Relaxed structures from a DFT study of interstitial O in amorphous In-Ga-Zn oxide (In:Ga:Zn = 1:3:2)

They can include metastable forms and reference structures, such as a clean host or a free molecule. Learned potentials proposed many of the starting structures, and made any amorphous part.

A periodic cell (Ga36In12O97Zn24), relaxed in r2SCAN:
169
Lattice="12.8171 0 0 0 12.8171 0 0 0 12.8171" pbc="T T T"
O 7.102 4.161 0.021
O 0.083 0.438 0.076
O 8.588 3.935 0.098
Ga 3.263 10.267 0.115
O 12.501 10.756 0.427
O 2.968 12.068 0.395
O 4.91 9.49 0.486
Ga 0.004 5.138 0.644
Ga 2.898 5.098 0.741
O 11.705 6.604 0.665
O 6.322 7.165 0.766
Ga 9.757 0.523 0.936
Zn 4.441 7.64 0.893
O 12.549 3.278 0.973
O 6.013 12.205 0.984
In 0.283 8.854 1.12
Ga 4.366 2.727 1.249
Ga 9.36 9.075 1.193
O 2.343 9.529 1.556
Zn 6.233 10.305 1.573
O 1.421 5.439 1.742
O 9.005 7.295 1.656
Ga 12.575 12.146 1.707
O 8.337 1.257 1.752
Zn 7.875 3.236 1.82
O 4.296 4.52 1.776
O 11.03 9.116 2.013
O 8.108 10.112 2.035
Zn 2.689 0.142 2.091
Ga 6.653 0.659 2.103
O 6.056 2.45 2.307
Ga 7.299 7.012 2.306
O 10.84 12.65 2.272
O 0.754 0.679 2.636
O 3.472 1.793 2.577
Ga 0.077 2.406 2.602
O 3.811 7.008 2.559
In 10.918 6.963 2.613
O 0.435 7.774 2.892
O 11.682 5.083 2.98
O 8.842 4.345 3.063
O 6.502 5.523 3.093
O 4.973 10.425 3.102
Ga 3.14 10.185 3.169
O 0.111 11.012 3.235
O 11.162 2.272 3.336
Ga 4.597 5.509 3.43
Ga 2.217 7.459 3.354
Ga 10.494 3.942 3.702
Zn 0.669 5.203 3.659
O 2.716 11.881 3.727
O 6.072 0.364 3.828
O 7.28 8.157 3.785
O 0.951 3.304 3.91
Ga 8.224 9.741 3.893
Ga 10.82 0.552 4.014
In 11.497 9.706 4.054
Ga 5.654 2.19 4.265
Ga 7.585 4.744 4.376
O 2.296 5.935 4.428
O 10.493 7.806 4.421
O 2.631 8.937 4.373
In 2.743 2.518 4.464
O 4.464 3.733 4.504
Ga 5.544 11.511 4.455
Ga 0.951 12.198 4.506
O 9.698 10.587 4.633
O 7.181 10.856 4.91
O 7.19 3.01 4.957
O 9.336 0.714 5.052
O 4.867 6.325 5.134
O 12.114 0.051 5.196
O 1.81 0.961 5.435
Zn 6.445 7.424 5.365
O 10.116 4.152 5.489
O 0.015 5.849 5.738
O 7.608 5.824 5.819
O 4.67 1.439 5.869
Zn 11.607 7.419 5.905
O 12.417 9.21 5.903
Zn 1.605 9.294 5.951
In 8.89 2.431 6.125
O 4.708 11.263 6.051
In 8.615 11.861 6.095
Ga 1.805 6.053 6.202
O 1.4 11.221 6.173
In 3.146 12.509 6.407
In 4.69 4.861 6.519
Zn 12.765 1.102 6.759
O 2.583 4.458 6.85
In 11.714 4.549 6.875
O 2.155 7.672 6.993
O 6.521 8.43 6.997
Zn 8.957 5.606 7.096
O 7.63 1.024 7.19
Ga 5.856 1.755 7.242
O 11.412 2.478 7.267
Zn 5.689 10.134 7.252
Zn 12.29 10.6 7.308
O 10.684 6.531 7.455
O 5.848 3.576 7.585
O 10.23 11.225 7.647
O 7.426 11.026 7.717
O 8.987 3.589 7.866
O 1.393 1.755 8.036
O 4.607 6.358 8.19
Ga 1.735 3.542 8.286
O 12.544 12.468 8.318
Ga 3.328 7.794 8.408
O 0.227 4.59 8.481
O 3.068 12.308 8.495
In 6.501 7.221 8.594
O 4.051 9.512 8.556
Ga 8.849 10.296 8.576
O 12.272 9.102 8.738
Ga 10.372 2.701 8.783
O 7.963 5.796 8.836
O 5.643 1.121 8.941
Zn 7.156 3.995 8.939
Ga 10.988 7.813 8.865
Ga 1.379 0.166 9.114
O 9.248 8.621 9.164
Ga 10.837 12.23 9.21
In 7.704 0.654 9.372
O 9.926 1.032 9.358
Zn 4.046 0.738 9.781
O 2.822 3.759 9.765
O 2.601 6.866 9.826
Ga 3.359 10.775 9.821
Zn 3.947 5.364 9.927
O 8.903 11.578 9.939
Zn 9.468 5.558 10.063
O 10.492 3.876 10.224
O 11.2 6.595 10.235
O 7.674 2.658 10.283
Zn 12.403 4.783 10.313
O 1.554 11.326 10.297
Zn 0.258 9.818 10.366
O 5.651 4.776 10.62
O 6.306 7.744 10.565
O 11.574 11.201 10.564
O 2.309 1.081 10.65
O 4.586 11.921 10.819
O 0.209 2.85 11.006
Zn 8.333 8.479 10.974
Ga 2.062 2.882 11.207
O 3.425 9.524 11.235
O 7.147 0.192 11.408
Zn 9.223 2.827 11.449
Zn 6.112 3.027 11.431
Ga 1.772 7.053 11.444
Zn 5.435 9.257 11.401
O 8.754 6.633 11.532
Ga 8.115 11.49 11.629
O 0.763 5.459 11.749
O 0.706 8.509 11.847
O 7.286 9.913 11.77
In 6.755 6.069 11.898
Zn 1.566 12.505 11.937
Zn 10.63 7.136 12.038
Ga 5.429 0.018 12.171
Ga 10.988 10.758 12.196
O 10.04 9.109 12.254
Ga 12.199 2.049 12.41
O 10.396 1.709 12.496
O 5.055 1.821 12.508
O 3.259 6.578 12.51
O 2.851 3.378 12.783
O 9.538 11.76 12.794

A periodic cell (Ga36In12O97Zn24), relaxed in HSE06:
169
Lattice="12.8171 0 0 0 12.8171 0 0 0 12.8171" pbc="T T T"
O 0.058 0.431 0.068
O 8.52 3.927 0.131
Ga 3.282 10.271 0.108
O 12.487 10.766 0.439
O 2.938 12.053 0.377
O 4.92 9.483 0.478
Ga 0.007 5.119 0.635
Ga 2.898 5.092 0.743
O 11.65 6.518 0.661
O 6.327 7.154 0.77
Ga 9.745 0.517 0.942
Zn 4.447 7.637 0.909
O 12.537 3.269 0.979
O 6 12.219 0.974
In 0.315 8.898 1.13
Ga 4.381 2.726 1.233
Ga 9.375 9.06 1.204
O 2.366 9.531 1.548
Zn 6.233 10.32 1.563
O 1.418 5.399 1.739
O 9.017 7.293 1.681
Ga 12.556 12.155 1.717
O 8.327 1.226 1.773
Zn 7.889 3.204 1.845
O 4.289 4.506 1.781
O 11.05 9.103 2.008
O 8.115 10.097 2.022
Zn 2.669 0.128 2.067
Ga 6.631 0.663 2.103
O 6.056 2.451 2.314
Ga 7.308 7.01 2.306
O 10.829 12.663 2.284
O 3.462 1.779 2.52
O 0.743 0.682 2.621
Ga 0.065 2.403 2.601
O 3.816 6.984 2.569
In 10.95 6.957 2.602
O 0.463 7.758 2.84
O 11.686 5.088 3.029
O 8.852 4.315 3.082
O 6.519 5.515 3.087
O 4.976 10.429 3.098
Ga 3.15 10.178 3.163
O 0.085 11.02 3.246
O 11.163 2.277 3.35
Ga 4.62 5.487 3.419
Ga 2.227 7.45 3.356
Ga 10.501 3.943 3.728
Zn 0.686 5.182 3.658
O 2.701 11.866 3.695
O 6.032 0.369 3.815
O 7.266 8.162 3.777
O 0.96 3.286 3.898
Ga 8.206 9.742 3.878
Ga 10.828 0.565 4.027
In 11.487 9.702 4.052
Ga 5.663 2.179 4.299
In 2.743 2.476 4.387
Ga 7.593 4.734 4.374
O 2.276 5.953 4.45
O 10.531 7.8 4.399
O 2.627 8.934 4.359
Ga 5.538 11.515 4.449
O 4.445 3.688 4.506
Ga 0.963 12.191 4.512
O 9.689 10.554 4.637
O 7.192 10.899 4.863
O 7.199 3.006 4.968
O 9.362 0.708 5.096
O 4.89 6.264 5.127
O 12.138 0.079 5.193
O 1.861 0.946 5.408
Zn 6.451 7.399 5.361
O 10.123 4.124 5.513
O 0.008 5.841 5.768
O 7.655 5.838 5.783
O 4.714 1.409 5.903
Zn 11.615 7.419 5.901
O 12.419 9.219 5.891
Zn 1.61 9.301 5.942
O 4.699 11.247 6.035
In 8.883 2.427 6.145
In 8.633 11.837 6.078
Ga 1.789 6.065 6.218
O 1.417 11.229 6.17
In 3.164 12.51 6.41
In 4.649 4.837 6.522
Zn 12.744 1.103 6.779
O 2.571 4.487 6.881
In 11.706 4.552 6.891
O 2.148 7.682 7.002
O 6.477 8.394 7.001
Zn 8.96 5.616 7.093
O 7.641 1.038 7.233
Zn 5.688 10.116 7.236
Ga 5.87 1.761 7.275
O 11.419 2.497 7.301
Zn 12.28 10.588 7.314
O 10.687 6.54 7.46
O 5.849 3.59 7.571
O 7.458 10.975 7.649
O 10.247 11.235 7.651
O 8.993 3.592 7.872
O 1.396 1.756 8.018
O 4.58 6.357 8.185
Ga 1.72 3.54 8.286
O 12.548 12.474 8.333
Ga 3.315 7.802 8.416
O 0.215 4.583 8.489
O 3.076 12.32 8.489
In 6.465 7.199 8.596
O 4.04 9.517 8.561
Ga 8.864 10.307 8.566
O 12.282 9.095 8.737
Ga 10.369 2.711 8.803
O 7.955 5.811 8.819
Zn 7.161 4.005 8.926
Ga 10.99 7.821 8.866
O 5.658 1.169 8.986
Ga 1.387 0.172 9.103
O 9.268 8.644 9.166
Ga 10.842 12.239 9.214
In 7.726 0.707 9.399
O 9.944 1.043 9.382
Zn 4.044 0.738 9.779
O 2.803 3.756 9.762
O 2.601 6.888 9.845
Ga 3.361 10.784 9.821
Zn 3.926 5.362 9.916
O 8.882 11.604 9.909
Zn 9.461 5.579 10.049
O 10.482 3.892 10.234
O 11.191 6.608 10.235
O 7.691 2.69 10.291
Zn 12.399 4.795 10.317
O 1.556 11.326 10.28
Zn 0.258 9.818 10.367
O 2.29 1.087 10.638
O 5.642 4.809 10.612
O 6.311 7.75 10.551
O 11.553 11.184 10.563
O 4.589 11.936 10.821
O 0.201 2.858 11.03
Zn 8.333 8.481 10.959
Ga 2.05 2.884 11.205
O 3.437 9.54 11.232
O 7.167 0.201 11.41
Zn 6.107 3.057 11.413
Zn 5.443 9.266 11.391
Zn 9.23 2.868 11.48
O 8.738 6.635 11.526
Ga 1.771 7.057 11.462
Ga 8.128 11.496 11.607
O 7.292 9.93 11.736
O 0.761 5.469 11.751
In 6.747 6.086 11.89
O 0.706 8.512 11.869
Zn 1.547 12.508 11.924
Zn 10.616 7.128 12.044
Ga 5.452 0.036 12.155
Ga 10.985 10.752 12.201
O 10.039 9.108 12.266
Ga 12.184 2.045 12.42
O 10.381 1.725 12.526
O 5.068 1.831 12.495
O 3.246 6.583 12.534
O 2.867 3.389 12.76
O 7.086 4.185 12.811
O 9.542 11.769 12.778

A periodic cell (Ga36In12O97Zn24, charge -1, net moment 1 μB), relaxed in r2SCAN:
169
Lattice="12.8171 0 0 0 12.8171 0 0 0 12.8171" pbc="T T T"
O 12.77 0.381 0.033
Ga 3.229 10.208 0.118
O 12.455 10.707 0.439
O 2.905 12.015 0.389
O 4.884 9.427 0.513
Ga 12.626 5.1 0.607
Ga 2.766 5.073 0.725
O 11.861 6.928 0.721
O 6.327 7.064 0.766
Ga 9.719 0.601 0.909
Zn 4.443 7.557 0.884
O 12.748 3.167 1.003
O 5.97 12.211 0.99
In 0.236 8.795 1.103
Ga 4.287 2.735 1.242
Ga 9.347 9.057 1.204
O 2.306 9.492 1.57
Zn 6.201 10.308 1.56
O 8.272 1.343 1.681
Zn 7.727 3.347 1.662
O 1.288 5.473 1.691
O 9.012 7.256 1.659
Ga 12.509 12.108 1.703
O 4.168 4.521 1.807
O 8.073 10.09 2.023
Zn 2.668 0.099 2.083
Ga 6.609 0.711 2.066
O 10.965 9.165 2.086
O 5.987 2.493 2.303
Ga 7.297 6.991 2.319
O 10.778 12.662 2.25
O 0.734 0.61 2.633
O 3.398 1.779 2.558
Ga 0.108 2.348 2.626
O 3.8 7.029 2.585
In 10.935 7.005 2.661
O 11.643 5.076 2.871
O 8.803 4.286 2.966
O 0.4 7.822 2.975
O 6.47 5.489 3.072
O 4.95 10.423 3.092
Ga 3.122 10.158 3.168
O 11.167 2.255 3.316
O 0.058 11.011 3.258
Ga 4.55 5.5 3.437
Ga 2.19 7.462 3.364
Ga 10.466 3.921 3.611
Zn 0.644 5.175 3.589
O 2.7 11.853 3.73
O 6.029 0.382 3.791
O 7.258 8.15 3.779
Ga 8.195 9.747 3.883
Ga 10.803 0.544 3.999
O 0.921 3.289 3.95
In 11.475 9.7 4.098
Ga 5.644 2.19 4.283
Ga 7.588 4.698 4.326
O 2.266 5.908 4.404
O 2.639 8.922 4.397
Ga 5.514 11.527 4.431
In 2.728 2.513 4.468
O 4.445 3.713 4.524
O 10.465 7.788 4.474
Ga 0.932 12.194 4.497
O 9.664 10.566 4.661
O 7.156 10.885 4.873
O 9.312 0.695 5.029
O 7.192 2.989 4.955
O 4.85 6.296 5.144
O 12.099 0.067 5.195
O 1.809 0.947 5.429
O 10.113 4.134 5.409
Zn 6.438 7.387 5.362
O 7.645 5.821 5.732
O 12.799 5.822 5.727
O 4.688 1.417 5.893
Zn 11.599 7.405 5.942
O 12.412 9.192 5.928
Zn 1.598 9.279 5.961
O 4.691 11.251 6.032
In 8.916 2.417 6.108
In 8.591 11.855 6.1
Ga 1.772 6.026 6.18
O 1.383 11.211 6.175
In 3.135 12.497 6.406
In 4.665 4.849 6.55
Zn 12.724 1.105 6.774
O 2.556 4.448 6.856
In 11.67 4.526 6.872
O 2.147 7.637 6.988
O 6.474 8.387 6.997
Zn 8.928 5.612 7.064
O 7.65 1.014 7.207
Zn 5.664 10.104 7.224
Ga 5.877 1.745 7.261
O 11.342 2.46 7.26
Zn 12.307 10.598 7.32
O 10.658 6.523 7.48
O 5.856 3.573 7.587
O 7.414 10.963 7.672
O 10.222 11.21 7.652
O 8.973 3.608 7.818
O 1.36 1.762 8.036
O 4.609 6.327 8.225
Ga 1.692 3.556 8.304
O 12.546 12.457 8.317
Ga 3.316 7.763 8.411
O 0.171 4.576 8.497
O 4.023 9.499 8.54
O 3.071 12.327 8.493
In 6.478 7.242 8.643
Ga 8.831 10.293 8.579
O 12.289 9.107 8.733
Ga 10.305 2.695 8.806
O 7.93 5.798 8.799
Ga 10.99 7.84 8.89
O 5.663 1.148 8.974
Zn 7.156 3.98 8.958
Ga 1.376 0.172 9.117
O 9.237 8.625 9.18
Ga 10.839 12.21 9.204
O 9.943 1.003 9.339
In 7.745 0.722 9.428
Zn 4.039 0.772 9.781
O 2.8 3.755 9.771
O 2.621 6.843 9.84
Ga 3.363 10.781 9.822
Zn 9.492 5.64 9.942
O 8.856 11.58 9.932
Zn 3.969 5.337 10.001
O 10.444 3.923 10.166
O 7.788 2.701 10.284
O 11.203 6.638 10.252
O 1.552 11.324 10.288
Zn 12.342 4.793 10.372
Zn 0.262 9.805 10.378
O 6.334 7.68 10.63
O 11.548 11.163 10.558
O 2.281 1.08 10.658
O 5.664 4.709 10.716
O 4.556 11.958 10.813
O 0.16 2.833 11.007
Zn 8.356 8.483 11.024
Ga 2.006 2.885 11.205
O 3.468 9.527 11.222
O 7.125 0.207 11.427
Ga 1.761 7.029 11.446
Zn 5.439 9.188 11.435
Zn 6.285 2.971 11.531
O 8.761 6.616 11.501
Ga 8.09 11.499 11.63
Zn 9.249 3.32 11.709
O 0.781 5.452 11.761
O 0.807 8.557 11.832
O 7.259 9.922 11.784
Zn 1.503 12.496 11.942
In 6.841 5.923 11.957
Ga 5.407 0.025 12.169
Zn 10.568 6.848 12.165
Ga 10.948 10.748 12.197
O 9.99 9.114 12.273
Ga 12.159 2.066 12.447
O 5.083 1.835 12.544
O 3.25 6.536 12.513
O 10.321 1.913 12.574
O 10.891 4.853 12.628
O 7.643 4.008 12.687
O 9.536 11.841 12.749
O 2.836 3.358 12.767

A periodic cell (Ga36In12O97Zn24, charge -1, net moment 1 μB), relaxed in HSE06:
169
Lattice="12.8171 0 0 0 12.8171 0 0 0 12.8171" pbc="T T T"
O 12.759 0.378 0.035
Ga 3.228 10.194 0.12
O 2.871 11.985 0.376
O 4.882 9.413 0.51
O 12.452 10.699 0.467
Ga 12.612 5.125 0.602
Ga 2.766 5.063 0.738
O 11.865 6.927 0.733
O 6.323 7.044 0.778
Ga 9.705 0.583 0.925
Zn 4.439 7.543 0.895
O 12.722 3.182 0.985
O 5.957 12.223 0.981
In 0.237 8.775 1.114
Ga 4.294 2.729 1.222
Ga 9.35 9.051 1.215
O 2.314 9.47 1.57
Zn 6.189 10.321 1.553
O 8.254 1.323 1.685
Zn 7.706 3.332 1.669
O 1.281 5.455 1.681
O 9.009 7.262 1.689
Ga 12.495 12.106 1.72
O 4.161 4.502 1.814
O 8.065 10.074 2.02
Zn 2.642 0.079 2.059
Ga 6.587 0.714 2.069
O 10.965 9.168 2.096
O 5.974 2.487 2.312
Ga 7.294 6.995 2.33
O 10.767 12.663 2.27
O 3.371 1.767 2.491
O 0.718 0.618 2.619
Ga 0.093 2.353 2.596
O 3.802 7.002 2.596
In 10.949 7.016 2.653
O 11.621 5.076 2.839
O 8.8 4.264 2.966
O 0.425 7.817 2.981
O 6.479 5.482 3.076
O 4.947 10.427 3.09
Ga 3.125 10.146 3.161
O 11.163 2.258 3.299
O 0.028 11.034 3.29
Ga 4.566 5.48 3.435
Ga 2.204 7.459 3.382
Ga 10.463 3.917 3.603
Zn 0.638 5.18 3.574
O 2.681 11.834 3.695
O 5.991 0.383 3.781
O 7.24 8.156 3.785
O 0.918 3.29 3.911
Ga 8.176 9.749 3.877
Ga 10.82 0.563 4.011
In 11.467 9.699 4.102
Ga 5.654 2.174 4.326
Ga 7.598 4.687 4.324
In 2.715 2.495 4.371
O 2.254 5.909 4.416
O 2.662 8.919 4.402
Ga 5.507 11.527 4.428
O 4.427 3.665 4.53
O 10.496 7.782 4.463
Ga 0.947 12.201 4.509
O 9.652 10.53 4.678
O 7.167 10.929 4.838
O 7.206 2.985 4.966
O 9.346 0.695 5.071
O 4.873 6.235 5.148
O 12.13 0.116 5.199
O 1.881 0.943 5.389
O 10.131 4.098 5.4
Zn 6.445 7.361 5.37
O 7.699 5.833 5.698
O 12.792 5.806 5.728
O 4.752 1.385 5.936
Zn 11.622 7.408 5.933
O 12.419 9.207 5.922
Zn 1.606 9.293 5.952
O 4.683 11.234 6.021
In 8.922 2.422 6.129
In 8.611 11.841 6.084
Ga 1.759 6.025 6.184
O 1.402 11.23 6.178
In 3.159 12.509 6.409
In 4.635 4.822 6.56
Zn 12.692 1.108 6.809
O 2.554 4.466 6.874
In 11.655 4.528 6.864
O 2.134 7.633 6.993
O 6.439 8.353 7.014
Zn 8.926 5.642 7.076
Zn 5.665 10.089 7.211
O 7.679 1.038 7.253
Ga 5.907 1.752 7.3
O 11.341 2.483 7.293
Zn 12.3 10.598 7.327
O 10.667 6.536 7.472
O 5.867 3.587 7.583
O 7.444 10.929 7.62
O 10.237 11.231 7.662
O 8.998 3.633 7.822
O 1.366 1.757 8.016
O 4.583 6.319 8.23
Ga 1.694 3.545 8.291
O 12.548 12.466 8.338
Ga 3.294 7.758 8.419
O 0.177 4.571 8.463
O 4.005 9.491 8.549
O 3.083 12.334 8.487
Ga 8.847 10.312 8.571
In 6.44 7.22 8.657
O 12.288 9.111 8.731
Ga 10.307 2.716 8.834
O 7.929 5.821 8.799
Ga 10.986 7.854 8.873
O 5.688 1.189 9.019
Zn 7.175 3.996 8.95
Ga 1.389 0.172 9.107
O 9.254 8.652 9.178
Ga 10.844 12.222 9.22
O 9.965 1.023 9.368
In 7.773 0.762 9.455
Zn 4.049 0.758 9.776
O 2.777 3.755 9.77
Ga 3.364 10.779 9.827
O 2.608 6.847 9.856
O 8.85 11.605 9.913
Zn 3.957 5.331 10.006
Zn 9.484 5.657 9.968
O 10.461 3.953 10.182
O 11.205 6.655 10.23
O 7.814 2.732 10.289
Zn 12.367 4.796 10.313
O 1.556 11.323 10.269
Zn 0.259 9.809 10.377
O 2.273 1.077 10.646
O 6.33 7.685 10.626
O 11.537 11.163 10.572
O 5.668 4.741 10.729
O 4.564 11.962 10.816
O 0.156 2.827 11.013
Zn 8.346 8.485 11.01
Ga 1.997 2.872 11.201
O 3.47 9.536 11.225
O 7.147 0.212 11.43
Zn 5.441 9.196 11.432
Zn 6.292 3.004 11.523
O 8.763 6.635 11.515
Ga 1.742 7.028 11.455
Ga 8.107 11.502 11.616
Zn 9.257 3.311 11.753
O 0.715 5.471 11.751
O 0.792 8.555 11.837
O 7.262 9.938 11.752
Zn 1.487 12.491 11.931
In 6.859 5.935 11.966
Zn 10.623 6.964 12.108
Ga 5.431 0.037 12.154
Ga 10.956 10.752 12.218
O 9.991 9.127 12.287
Ga 12.141 2.059 12.445
O 5.095 1.844 12.527
O 3.216 6.532 12.529
O 10.312 1.866 12.576
O 10.818 4.765 12.574
O 2.842 3.37 12.745
O 7.632 4.019 12.701
O 9.533 11.827 12.758

A periodic cell (Ga36In12O97Zn24, charge -2), relaxed in r2SCAN:
169
Lattice="12.8171 0 0 0 12.8171 0 0 0 12.8171" pbc="T T T"
O 0.034 0.388 0.083
Ga 3.249 10.205 0.131
O 12.47 10.709 0.45
O 2.958 12.022 0.406
O 4.895 9.412 0.532
Ga 12.624 5.128 0.622
Ga 2.762 5.072 0.712
O 11.935 7.004 0.741
O 6.348 7.053 0.768
Ga 9.751 0.6 0.923
Zn 4.464 7.537 0.899
O 6 12.206 0.97
O 0.031 3.164 1.056
In 0.257 8.793 1.113
Ga 4.307 2.745 1.224
Ga 9.369 9.061 1.208
O 2.32 9.513 1.588
Zn 6.222 10.305 1.556
O 8.298 1.343 1.684
Zn 7.755 3.341 1.65
O 1.31 5.498 1.706
O 9.04 7.259 1.664
Ga 12.544 12.105 1.717
O 4.19 4.533 1.783
Ga 6.633 0.709 2.042
O 8.088 10.093 2.033
Zn 2.702 0.1 2.106
O 10.966 9.202 2.109
O 6.016 2.501 2.281
Ga 7.327 6.996 2.316
O 10.812 12.658 2.26
O 3.444 1.782 2.567
O 3.808 7.031 2.603
In 10.99 7.027 2.646
O 0.768 0.597 2.684
Ga 0.163 2.344 2.668
O 11.678 5.084 2.869
O 8.836 4.28 2.955
O 0.422 7.875 3.038
O 6.499 5.488 3.06
O 4.972 10.444 3.093
Ga 3.146 10.162 3.186
O 11.21 2.262 3.335
O 0.075 11.015 3.28
Ga 4.58 5.499 3.424
Ga 2.203 7.471 3.398
Ga 10.502 3.932 3.613
Zn 0.681 5.157 3.59
O 6.076 0.387 3.773
O 7.268 8.156 3.776
O 2.725 11.855 3.758
Ga 8.216 9.746 3.89
Ga 10.83 0.547 4
O 0.979 3.284 3.99
In 11.497 9.69 4.112
Ga 5.666 2.212 4.231
Ga 7.622 4.705 4.316
O 2.256 5.928 4.444
O 2.692 8.929 4.428
Ga 5.543 11.547 4.429
In 2.781 2.483 4.509
O 4.464 3.747 4.496
O 10.471 7.775 4.465
Ga 0.937 12.208 4.509
O 9.68 10.556 4.684
O 7.207 3 4.933
O 7.17 10.874 4.892
O 9.324 0.686 4.999
O 4.87 6.314 5.133
O 12.103 0.073 5.219
O 10.132 4.137 5.402
Zn 6.453 7.4 5.365
O 1.814 0.935 5.455
O 7.666 5.839 5.712
O 4.664 1.441 5.797
O 12.776 5.788 5.767
Zn 11.585 7.374 5.938
O 12.409 9.165 5.95
Zn 1.589 9.258 5.956
O 4.726 11.282 6.039
In 8.942 2.41 6.077
In 8.601 11.864 6.104
Ga 1.741 6.014 6.212
O 1.371 11.188 6.175
In 3.12 12.456 6.404
In 4.648 4.869 6.533
Zn 12.671 1.11 6.818
O 2.548 4.444 6.873
In 11.645 4.508 6.941
O 2.138 7.629 7.009
O 6.503 8.413 6.999
O 7.636 1 7.117
Zn 8.916 5.608 7.069
Ga 5.864 1.732 7.177
Zn 5.678 10.125 7.236
O 11.269 2.446 7.293
Zn 12.298 10.582 7.332
O 10.643 6.519 7.488
O 5.791 3.544 7.56
O 7.412 11.004 7.715
O 10.215 11.181 7.65
O 8.922 3.623 7.765
O 1.323 1.766 8.056
O 4.628 6.335 8.215
Ga 1.677 3.559 8.328
O 12.527 12.444 8.328
Ga 3.33 7.76 8.413
O 0.161 4.571 8.549
O 4.027 9.502 8.538
O 3.028 12.301 8.484
In 6.49 7.266 8.649
Ga 8.827 10.265 8.58
O 5.601 0.976 8.808
Ga 10.163 2.675 8.833
O 7.901 5.789 8.794
O 12.269 9.113 8.759
Zn 7.116 3.971 8.905
Ga 10.987 7.825 8.904
Ga 1.355 0.167 9.128
O 9.217 8.594 9.176
Ga 10.814 12.187 9.216
O 9.865 0.948 9.269
In 7.673 0.639 9.352
Zn 4.025 0.773 9.743
O 2.822 3.747 9.769
O 2.656 6.841 9.848
Ga 3.361 10.782 9.826
Zn 9.466 5.639 9.94
Zn 3.993 5.332 10.019
O 8.886 11.52 9.954
O 7.679 2.612 10.11
O 10.386 3.918 10.133
O 11.196 6.622 10.251
O 1.554 11.326 10.31
Zn 0.262 9.806 10.399
Zn 12.287 4.739 10.47
O 6.331 7.674 10.635
O 11.573 11.195 10.584
O 2.299 1.082 10.652
O 5.665 4.689 10.755
O 4.534 11.978 10.804
O 0.185 2.806 11.029
Zn 8.393 8.477 11.063
Ga 2.024 2.889 11.206
O 3.497 9.54 11.231
O 7.101 0.164 11.376
Ga 1.781 7.027 11.449
Zn 5.454 9.177 11.45
Zn 6.41 2.925 11.512
O 8.765 6.607 11.517
Ga 8.099 11.488 11.639
O 0.844 5.44 11.78
O 0.862 8.576 11.828
O 7.263 9.911 11.807
Zn 9.583 3.591 12.023
In 6.853 5.908 11.952
Zn 1.552 12.502 11.953
Ga 5.4 0.025 12.159
Zn 10.611 6.73 12.192
Ga 10.956 10.763 12.214
O 9.981 9.159 12.277
O 5.139 1.842 12.547
Ga 12.224 2.081 12.512
O 11.026 4.782 12.545
O 3.277 6.54 12.517
O 10.396 1.885 12.614
O 7.739 3.988 12.662
O 2.862 3.349 12.766
O 9.537 11.854 12.76
